Relaxed structures: PbSn0.5Ti0.5O3/SrSnO3 on SrSnO3(001)

Each layer is strained to the substrate's lattice, and an alloy is one ordered cell. In a superlattice, the layers' middles were held while the interfaces relaxed.

A superlattice of the two layers (O72Pb11Sn19Sr13Ti5), relaxed in r2SCAN:
120
Lattice="5.723 0 0 0 5.723 0 -0.1241 0 48.0318" pbc="T T T"
O 4.062 1.211 0.163
O 4.486 4.093 0.184
Pb 2.895 0.114 1.995
O 2.548 2.722 1.963
Pb 5.68 3.051 2.033
O 0.25 5.635 2.013
O 4.341 4.252 3.737
O 4.269 1.332 3.767
Ti 5.697 0.058 3.958
Sn 2.845 2.872 3.973
O 1.383 1.352 4.183
O 1.362 4.27 4.189
Pb 0.021 3.014 5.921
O 5.41 5.629 5.881
Pb 2.762 0.078 5.951
O 3.109 2.809 5.991
O 1.419 1.459 7.664
O 1.421 4.266 7.664
Sn 5.678 0 7.906
Ti 2.816 2.861 7.906
O 4.212 1.457 8.147
O 4.214 4.264 8.147
O 2.516 2.861 9.829
O 0.233 0 9.936
Pb 2.871 0.001 9.878
Pb 5.601 2.862 9.886
O 4.258 1.402 11.617
O 4.26 4.319 11.617
Ti 5.655 0 11.859
Sn 2.794 2.861 11.859
O 1.328 1.404 12.1
O 1.33 4.321 12.1
O 5.355 0 13.782
Pb -0.013 2.861 13.831
Pb 2.717 5.722 13.839
O 3.072 2.862 13.889
O 1.371 1.472 15.594
O 1.369 4.276 15.55
Ti 2.777 2.867 15.806
Sn 5.632 5.707 15.807
O 4.185 1.493 16.045
O 4.129 4.312 16.028
O 2.483 2.949 17.731
O 0.151 0.106 17.841
Pb 5.573 2.66 17.811
Pb 2.842 5.65 17.773
O 4.212 1.463 19.539
O 4.163 4.417 19.599
Sn 2.738 2.882 19.753
Ti 5.634 5.665 19.787
O 1.268 1.454 19.993
O 1.303 4.395 19.986
Sr 2.756 0.064 21.713
O 5.311 0.113 21.715
Pb 5.621 2.704 21.714
O 3.059 2.812 21.763
O 1.119 1.616 23.53
O 1.551 4.521 23.534
Sn 2.741 2.859 23.785
Sn 5.612 5.683 23.769
O 3.988 1.235 24.023
O 4.351 4.112 24.066
O 0.254 0.073 25.793
Sr 5.57 2.693 25.793
O 2.362 2.921 25.798
Sr 2.771 5.574 25.789
O 3.986 1.242 27.531
O 4.359 4.1 27.528
Sn 2.741 2.858 27.817
Sn 5.601 5.717 27.813
O 1.123 1.611 28.098
O 1.497 4.473 28.097
Sr 2.708 0.15 29.833
O 3.125 2.783 29.835
Sr 5.631 3.01 29.832
O 5.215 5.643 29.833
O 1.12 1.616 31.567
O 1.494 4.477 31.567
Sn 5.599 0 31.853
Sn 2.737 2.861 31.853
O 3.981 1.246 32.139
O 4.355 4.107 32.139
O 0.26 0.076 33.875
Sr 5.568 2.71 33.875
O 2.353 2.938 33.875
Sr 2.769 5.572 33.875
O 3.981 1.246 35.612
O 4.355 4.107 35.612
Sn 5.599 0 35.897
Sn 2.737 2.861 35.897
O 1.12 1.616 36.183
O 1.494 4.477 36.183
Sr 2.706 0.151 37.92
O 3.122 2.785 37.92
Sr -0.093 3.013 37.92
O 5.215 5.647 37.92
O 1.122 1.615 39.645
O 1.489 4.477 39.646
Sn 5.598 0.003 39.932
Sn 2.736 2.864 39.931
O 3.984 1.253 40.218
O 4.349 4.114 40.218
O 0.262 0.083 41.944
Sr 5.566 2.715 41.943
O 2.345 2.942 41.942
Sr 2.765 5.577 41.943
O 3.98 1.255 43.674
O 4.346 4.118 43.667
Sn 5.595 0.007 43.957
Sn 2.732 2.868 43.952
O 1.12 1.618 44.241
O 1.483 4.478 44.238
Sr 2.703 0.153 45.967
O 3.117 2.807 45.965
Sr -0.101 3.024 45.964
O 5.214 5.649 45.971
O 1.142 1.592 47.66
O 1.459 4.459 47.705
Sn -0.123 0.034 47.988
Sn 2.724 2.881 47.971
